Relaxed structures from a DFT study of one In atom on free-standing monolayer InSe with one Se vacancy in the upper face

They can include metastable forms and reference structures, such as a clean host or a free molecule. Learned potentials proposed many of the starting structures, and made any amorphous part.

A slab (In33Se31, net moment 1 μB), relaxed in r2SCAN+rVV10:
64
Lattice="16.0297 0 0 -8.0149 13.8821 0 0 0 19" pbc="T T F"
Se 8.027 12.493 5.838
In -0.013 0.58 7.277
Se 4.081 0.021 7.674
Se 11.942 0.022 7.676
Se -5.823 10.237 7.691
Se 5.825 10.243 7.69
Se -1.963 10.416 7.712
Se 1.964 10.417 7.712
Se 8.012 0.029 7.808
Se 6.009 3.496 7.816
Se 10.017 3.497 7.819
Se -2.056 3.601 7.779
Se 2.05 3.597 7.774
Se -3.994 6.928 7.766
Se 3.992 6.928 7.766
Se 8.014 6.922 7.761
Se -0.001 6.971 7.761
In 8.018 11.513 8.336
In 2.119 1.232 8.987
In 13.897 1.24 8.994
In -2.008 8.126 9.026
In 2.005 8.127 9.026
In -3.952 11.597 8.969
In 0 11.57 9.035
In 3.951 11.597 8.971
In 6.002 1.174 9.069
In 10.021 1.175 9.07
In 8.012 4.645 9.091
In 0 4.676 9.051
In 4.033 4.679 9.108
In 11.992 4.682 9.113
In 5.997 8.027 9.061
In 10.031 8.023 9.064
In 8.015 12.011 11.267
In -3.979 11.63 11.743
In 3.977 11.631 11.745
In 1.756 1.022 11.785
In 14.272 1.022 11.788
In -0.001 4.648 11.829
In -2.01 8.132 11.816
In 2.008 8.132 11.816
In 6.044 8.136 11.824
In 9.983 8.134 11.827
In 0 11.583 11.823
In 5.949 1.186 11.856
In 10.077 1.186 11.858
In 3.987 4.625 11.89
In 12.039 4.626 11.894
In 8.012 4.666 11.884
Se 6.19 10.633 12.745
Se 9.839 10.632 12.745
Se 3.89 0.02 13.076
Se 8.013 0.028 13.077
Se 12.136 0.021 13.077
Se -1.95 3.379 13.071
Se 1.948 3.378 13.071
Se -4.014 6.994 13.115
Se -0.001 6.969 13.094
Se 4.013 6.993 13.112
Se -2.032 10.449 13.09
Se 2.03 10.449 13.091
Se 6.004 3.489 13.154
Se 10.021 3.489 13.156
Se 8.013 6.992 13.162

A slab (In33Se31, net moment 1 μB), relaxed in r2SCAN+rVV10:
64
Lattice="16.0297 0 0 -8.0149 13.8821 0 0 0 19" pbc="T T F"
Se -5.856 10.281 6.489
Se -3.819 13.812 6.493
Se -7.867 13.793 6.585
Se 6.018 3.476 6.722
Se 1.969 3.553 6.661
Se 4.005 6.94 6.701
Se 8.012 6.931 6.722
Se -1.914 10.359 6.716
Se 5.921 10.397 6.657
Se 8.142 0.001 6.778
Se 10.057 3.447 6.84
Se 12.085 6.828 6.779
Se 0.015 6.879 6.816
Se 2.063 10.428 6.815
Se 12.143 0.041 6.905
Se 14.05 3.344 6.907
In 2.199 1.143 7.719
In 8.124 11.399 7.719
In 6.056 1.129 7.937
In 10.064 8.072 7.935
In -3.973 11.546 7.856
In 3.99 4.631 7.974
In 8.011 4.628 8.018
In -1.984 8.073 8.039
In 2.029 8.082 8.028
In 5.998 8.11 7.973
In 0.031 11.563 8.04
In 10.097 1.149 8.137
In -0.003 4.569 8.118
In 12.067 4.561 8.138
In 4.056 11.598 8.115
In 14.274 1.011 8.192
In 2.18 1.271 10.509
In 8.004 11.358 10.509
In 15.629 0.229 10.558
In 5.946 1.163 10.721
In 9.979 8.151 10.72
In -4.044 11.588 10.659
In 3.957 4.665 10.765
In 7.956 4.66 10.798
In -2.033 8.113 10.818
In 1.983 8.11 10.807
In 5.952 8.121 10.764
In -0.028 11.586 10.819
In 9.921 1.194 10.922
In -0.082 4.592 10.926
In 11.94 4.693 10.923
In 3.999 11.657 10.922
Se 5.946 3.469 12.025
Se 7.983 6.997 12.023
Se -6.048 10.477 11.976
Se -2.079 10.455 12.03
Se -4.083 13.879 11.975
Se 7.871 0.018 12.089
Se 2.002 3.418 12.054
Se -0.016 6.974 12.096
Se 3.987 6.952 12.085
Se 11.933 7.056 12.088
Se 1.97 10.411 12.095
Se 6.055 10.438 12.052
In 13.812 1.287 12.21
Se 9.921 3.526 12.16
Se -2.136 3.893 12.511
Se 3.582 13.787 12.505

A slab (In33Se31, net moment 1 μB), relaxed in r2SCAN+rVV10:
64
Lattice="16.0297 0 0 -8.0149 13.8821 0 0 0 19" pbc="T T F"
Se 15.974 0.047 5.973
Se 1.984 3.481 6.102
Se 13.968 3.508 6.064
Se -0.03 6.925 6.13
Se -2.023 10.378 6.108
Se 1.968 10.389 6.149
Se 3.92 13.845 6.079
Se -4.033 13.87 6.082
Se -0.043 13.86 6.139
Se 5.982 3.485 6.155
Se 9.968 3.476 6.159
Se 3.995 6.945 6.194
Se 11.966 6.946 6.171
Se 7.974 6.96 6.18
Se 5.975 10.436 6.172
Se 9.958 10.432 6.158
In 1.934 1.135 7.334
In 13.964 1.161 7.307
In 5.96 1.147 7.37
In 9.985 1.142 7.397
In -0.044 4.596 7.374
In 3.959 4.613 7.432
In 7.978 4.642 7.442
In 11.996 4.614 7.417
In -2.028 8.079 7.41
In 1.958 8.082 7.428
In 9.976 8.132 7.435
In -0.039 11.541 7.409
In -4.02 11.563 7.356
In 3.956 11.575 7.435
In 7.968 11.688 7.405
In 5.985 8.139 7.464
In 1.798 0.858 10.144
In 14.039 0.861 10.123
In -3.996 11.521 10.135
In 9.98 1.145 10.184
In 6.038 1.19 10.155
In -0.042 4.501 10.159
In 12.023 4.537 10.207
In 3.94 4.555 10.219
In 7.98 4.657 10.229
In -2.018 8.031 10.197
In 1.953 8.039 10.212
In 9.968 8.092 10.226
In -0.042 11.523 10.2
In 3.939 11.551 10.23
In 7.839 12.264 10.15
In 6.007 8.193 10.251
Se 9.859 10.572 11.307
Se 1.927 3.249 11.399
Se 14.029 3.243 11.395
Se 6.069 10.574 11.433
Se -3.986 13.845 11.425
Se 5.983 3.458 11.493
Se 9.976 3.454 11.478
Se -0.038 6.817 11.462
Se 3.988 6.915 11.463
Se 11.991 6.895 11.469
Se 7.98 6.968 11.531
Se -2.047 10.35 11.476
Se 1.944 10.353 11.493
Se -0.042 13.853 11.461
Se 3.918 13.863 11.5
In -6.404 12.988 13.027

A slab (In33Se31, net moment 1 μB), relaxed in r2SCAN+rVV10:
64
Lattice="16.0297 0 0 -8.0149 13.8821 0 0 0 19" pbc="T T F"
Se 0.031 0.039 5.972
Se 2.038 3.498 6.065
Se 14.021 3.473 6.1
Se 0.006 6.916 6.13
Se -1.993 10.38 6.148
Se 1.998 10.369 6.107
Se -3.946 13.836 6.081
Se 0.018 13.851 6.14
Se 4.006 13.861 6.076
Se 6.037 3.467 6.158
Se 10.024 3.476 6.155
Se 4.04 6.937 6.17
Se 12.01 6.937 6.193
Se 8.032 6.951 6.18
Se -5.999 10.426 6.171
Se 6.047 10.423 6.157
In 14.068 1.126 7.33
In 2.039 1.152 7.308
In 6.02 1.134 7.398
In 10.047 1.137 7.369
In 0.02 4.587 7.373
In 4.01 4.605 7.417
In 8.027 4.633 7.441
In 12.047 4.605 7.431
In -1.983 8.074 7.427
In 2.005 8.07 7.409
In 6.029 8.124 7.434
In 0.014 11.531 7.409
In -3.98 11.565 7.435
In 3.994 11.555 7.354
In 8.037 11.679 7.402
In 10.021 8.131 7.465
In 14.204 0.846 10.141
In 1.97 0.852 10.124
In 3.971 11.515 10.134
In 8.168 12.258 10.144
In 6.027 1.137 10.185
In 9.974 1.18 10.155
In 0.017 4.491 10.158
In 3.983 4.528 10.208
In 12.067 4.547 10.218
In 8.025 4.648 10.229
In -1.978 8.03 10.211
In 1.995 8.022 10.197
In 6.037 8.083 10.226
In -3.964 11.542 10.23
In 0.017 11.514 10.199
In 9.999 8.184 10.251
Se 6.147 10.565 11.301
Se 1.977 3.234 11.395
Se 14.078 3.238 11.396
Se -6.094 10.566 11.434
Se 3.963 13.835 11.431
Se 6.03 3.446 11.48
Se 10.024 3.449 11.491
Se 0.013 6.807 11.46
Se 4.015 6.887 11.469
Se 12.018 6.906 11.463
Se 8.026 6.959 11.531
Se -1.968 10.343 11.493
Se 2.024 10.341 11.475
Se 0.02 13.844 11.458
Se -3.941 13.854 11.501
In 6.391 12.971 13.028

A slab (In33Se31, net moment 1 μB), relaxed in r2SCAN+rVV10:
64
Lattice="16.0297 0 0 -8.0149 13.8821 0 0 0 19" pbc="T T F"
Se -7.94 13.838 5.973
Se 2.021 3.497 6.083
Se 4.017 6.922 6.14
Se -1.993 10.385 6.129
Se 1.995 10.381 6.108
Se 6.023 10.371 6.082
Se 10.047 10.359 6.1
Se -3.942 13.852 6.071
Se 4.063 13.859 6.15
Se -1.956 3.431 6.171
Se 6.049 3.447 6.16
Se 10.065 3.433 6.18
Se 0.008 6.922 6.15
Se 8.051 6.893 6.153
Se 12.042 6.888 6.191
Se 0.041 13.867 6.175
In 2.039 1.14 7.312
In 8.04 11.57 7.339
In 6.02 1.123 7.42
In 10.083 1.112 7.432
In 14.158 1.074 7.397
In 0.04 4.608 7.436
In 4.018 4.597 7.4
In 8.054 4.587 7.442
In -1.986 8.084 7.428
In 2.01 8.083 7.411
In 6.037 8.079 7.371
In 10.039 8.083 7.429
In 0.007 11.534 7.41
In 4.02 11.518 7.354
In -4.004 11.557 7.374
In 12.079 4.57 7.464
In 14.716 0.92 10.146
In 1.741 1.228 10.127
In 3.979 11.522 10.133
In 5.942 1.138 10.21
In 10.062 1.141 10.225
In 0.027 4.64 10.231
In 4.022 4.598 10.187
In 8.065 4.576 10.229
In 6.035 7.987 10.155
In -2.019 8.113 10.211
In 1.999 8.098 10.201
In 9.999 8.127 10.216
In -4.085 11.603 10.159
In -0.037 11.553 10.197
In 7.879 11.833 10.15
In 12.113 4.53 10.251
Se 4.253 13.878 11.312
Se 3.814 0.048 11.394
Se -1.888 3.294 11.438
Se 5.98 10.341 11.418
Se 9.881 10.517 11.401
Se 10.07 3.425 11.53
Se 2.034 3.492 11.502
Se 6.025 3.451 11.481
Se 4.01 6.924 11.463
Se 8.029 6.905 11.493
Se 12.019 6.914 11.465
Se -0.01 6.967 11.493
Se -2.079 10.447 11.463
Se 1.989 10.423 11.475
Se -0.006 13.872 11.465
In 6.483 12.854 13.027

A slab (In33Se31, net moment 1 μB), relaxed in r2SCAN+rVV10:
64
Lattice="16.0297 0 0 -8.0149 13.8821 0 0 0 19" pbc="T T F"
Se 0.079 0.013 5.974
Se 4.077 0.023 6.07
Se 2.024 3.553 6.084
Se 4.02 6.978 6.142
Se -5.98 10.413 6.101
Se -1.99 10.438 6.131
Se 1.997 10.436 6.11
Se 6.025 10.427 6.083
Se 8.058 0.038 6.175
Se 12.081 0.032 6.155
Se -1.954 3.483 6.173
Se 6.051 3.502 6.161
Se 10.067 3.488 6.182
Se -3.985 6.941 6.194
Se 8.053 6.948 6.156
Se 0.01 6.975 6.151
In 2.045 1.196 7.313
In 8.043 11.627 7.336
In 14.162 1.128 7.401
In 6.022 1.177 7.421
In 10.083 1.167 7.434
In 8.056 4.642 7.444
In 0.042 4.662 7.438
In 4.021 4.653 7.401
In -1.984 8.137 7.429
In 2.012 8.137 7.412
In 6.039 8.136 7.373
In 10.042 8.137 7.431
In -4.001 11.612 7.376
In 0.009 11.589 7.412
In 4.022 11.573 7.357
In 12.082 4.622 7.466
In 14.723 0.963 10.148
In 1.746 1.283 10.129
In 3.978 11.575 10.136
In 7.878 11.886 10.147
In 5.943 1.192 10.212
In 10.056 1.196 10.226
In 8.067 4.632 10.232
In 0.029 4.691 10.233
In 4.026 4.655 10.188
In 6.038 8.047 10.158
In 1.999 8.15 10.203
In -2.017 8.165 10.213
In 10.002 8.181 10.219
In -0.036 11.607 10.199
In -4.084 11.657 10.161
In 12.116 4.58 10.252
Se 12.26 0.05 11.31
Se 3.816 0.101 11.397
Se -1.884 3.34 11.437
Se 5.982 10.4 11.425
Se 9.88 10.574 11.401
Se 8.007 0.043 11.468
Se 2.039 3.547 11.503
Se 6.028 3.505 11.483
Se 10.071 3.479 11.532
Se -4.008 6.965 11.465
Se -0.009 7.018 11.495
Se 4.013 6.981 11.464
Se 8.031 6.961 11.495
Se -2.078 10.499 11.464
Se 1.988 10.475 11.477
In 6.469 12.927 13.026

A slab (In33Se31, net moment 1 μB), relaxed in r2SCAN+rVV10:
64
Lattice="16.0297 0 0 -8.0149 13.8821 0 0 0 19" pbc="T T F"
Se 7.991 0.008 6.738
Se 11.959 0.002 6.681
Se -2.009 3.58 6.677
Se 1.995 3.55 6.733
Se -3.999 7.016 6.742
Se 5.973 10.442 6.745
Se -3.978 13.869 6.747
Se 5.99 3.494 6.816
Se 10.021 3.505 6.799
Se 4.006 6.983 6.765
Se 8.016 7.005 6.818
Se -5.958 10.454 6.756
Se 0.007 6.952 6.853
Se -2.017 10.455 6.866
Se 2.029 10.454 6.853
Se 15.968 0.088 7.953
In 9.985 1.151 8.02
In 12.042 4.714 8.02
In 6.024 1.155 8.056
In -0.024 4.602 8.088
In 3.983 4.69 8.062
In 8.01 4.667 8.052
In -2.008 8.12 8.091
In 2.021 8.124 8.088
In 5.979 8.145 8.067
In 10.055 8.146 8.062
In -4.027 11.621 8.139
In 0.01 11.615 8.09
In 4.043 11.657 8.096
In 2.32 1.376 8.179
In 13.543 1.474 8.219
In 8.016 11.275 8.174
In -0.002 0.036 10.782
In 9.991 1.166 10.814
In 8.014 4.664 10.826
In 12.033 4.696 10.815
In 6.075 1.157 10.851
In -0.005 4.574 10.899
In 3.999 4.68 10.857
In -1.993 8.099 10.872
In 2.032 8.114 10.865
In 5.988 8.125 10.862
In 10.08 8.096 10.856
In -4 11.601 10.949
In 0.033 11.61 10.872
In 4.073 11.647 10.906
In 2.428 1.3 10.979
In 13.7 1.369 11.016
In 8.119 11.17 10.975
Se 6.016 3.494 12.092
Se 10.027 3.5 12.059
Se 0.026 6.938 12.108
Se 8.027 6.977 12.096
Se -1.954 10.416 12.134
Se 2.043 10.437 12.113
Se 8.038 0.026 12.166
Se -3.989 6.959 12.167
Se 4.021 6.964 12.169
Se 11.849 0.015 12.282
Se 2.048 3.567 12.259
Se -2.071 3.654 12.276
Se -5.867 10.302 12.321
Se 5.974 10.373 12.265
Se -3.8 13.863 12.323

A slab (In33Se31, net moment 1 μB), relaxed in r2SCAN+rVV10:
64
Lattice="16.0297 0 0 -8.0149 13.8821 0 0 0 19" pbc="T T F"
Se -0.013 0.088 5.972
Se 4.022 0.033 6.083
Se 8.013 0.02 6.141
Se 11.977 0.003 6.085
Se -2.023 3.544 6.073
Se 2.022 3.523 6.101
Se 0.004 6.966 6.13
Se -1.987 10.421 6.108
Se 6.021 3.527 6.154
Se 10.008 3.516 6.161
Se -4.028 6.986 6.176
Se 4.03 6.986 6.192
Se 8.011 7.001 6.181
Se 2.003 10.43 6.151
Se -6.033 10.473 6.151
Se 6.009 10.475 6.172
In 1.975 1.179 7.34
In 14.01 1.196 7.313
In 6.001 1.19 7.372
In 10.026 1.183 7.401
In -0.004 4.638 7.376
In 3.997 4.655 7.43
In 8.017 4.683 7.443
In 12.034 4.653 7.422
In -1.992 8.123 7.411
In 1.994 8.122 7.428
In 10.012 8.177 7.433
In -3.984 11.606 7.353
In -0.004 11.583 7.411
In 3.991 11.613 7.437
In 8.007 11.726 7.398
In 6.019 8.178 7.464
In 14.081 0.894 10.127
In -3.965 11.57 10.132
In 7.859 12.289 10.145
In 1.828 0.91 10.153
In 6.079 1.234 10.157
In 10.022 1.185 10.188
In -0.003 4.544 10.161
In 3.979 4.598 10.217
In 12.062 4.577 10.212
In 8.022 4.698 10.231
In -1.985 8.076 10.198
In 1.986 8.078 10.212
In 9.999 8.142 10.226
In 6.037 8.226 10.25
In -0.011 11.566 10.201
In 3.969 11.587 10.233
Se 9.886 10.628 11.308
Se 4.069 0.01 11.421
Se 1.969 3.302 11.403
Se 14.07 3.278 11.396
Se 6.093 10.602 11.437
Se 8.014 0.012 11.463
Se 11.974 0.017 11.504
Se 6.022 3.502 11.494
Se 10.016 3.494 11.483
Se -4.007 6.941 11.467
Se -0.006 6.86 11.464
Se 4.02 6.954 11.465
Se 8.016 7.01 11.531
Se -2.02 10.395 11.476
Se 1.972 10.391 11.495
In -6.374 13.053 13.028

A slab (In33Se31, net moment 1 μB), relaxed in r2SCAN+rVV10:
64
Lattice="16.0297 0 0 -8.0149 13.8821 0 0 0 19" pbc="T T F"
In 14.047 1.168 5.762
Se -5.949 10.405 7.718
Se 6.013 10.379 7.703
Se 3.966 0.008 7.841
Se 8.021 0.024 7.829
Se 12.064 0.042 7.836
Se 15.953 0.009 7.764
Se 2.003 3.449 7.832
Se 6.008 3.46 7.803
Se 10.026 3.481 7.792
Se -3.965 6.935 7.795
Se 0.03 6.94 7.79
Se 4.026 6.917 7.802
Se 8.035 6.932 7.78
Se -1.97 10.428 7.786
Se 2.039 10.433 7.771
Se -1.973 3.446 7.854
In 10.042 8.117 9.032
In 4.067 11.538 9.047
In 8.033 11.498 9.029
In 5.983 1.154 9.102
In 10.013 1.191 9.103
In 4.012 4.611 9.1
In 8.005 4.63 9.071
In 12.014 4.637 9.085
In 0.053 4.656 9.124
In -1.964 8.117 9.067
In 2.034 8.115 9.055
In 6.031 8.102 9.05
In -3.992 11.557 9.082
In 0.033 11.571 9.071
In 1.95 1.143 9.166
In 14.049 1.156 9.324
In 2.07 8.147 11.841
In 10.041 8.118 11.817
In 6.08 8.172 11.842
In 4.148 11.642 11.836
In 8.271 11.842 11.847
In 1.485 0.83 11.941
In 5.934 1.147 11.891
In 10.128 1.173 11.896
In 3.969 4.568 11.89
In 8.005 4.617 11.86
In 12.056 4.628 11.873
In 0.027 4.654 11.922
In -1.946 8.128 11.854
In -3.961 11.561 11.876
In 0.076 11.589 11.854
In 14.462 1.194 12.129
Se 6.207 10.548 13.041
Se 3.857 0.003 13.086
Se 8.047 0.03 13.099
Se 12.212 0.058 13.12
Se 1.959 3.322 13.088
Se 10.035 3.494 13.138
Se 8.048 6.948 13.102
Se -3.974 6.97 13.09
Se 0.074 7.001 13.134
Se 4.063 6.956 13.087
Se -5.943 10.382 13.148
Se -1.924 10.437 13.135
Se 2.129 10.474 13.096
Se 6.009 3.465 13.156
Se -1.989 3.588 13.238
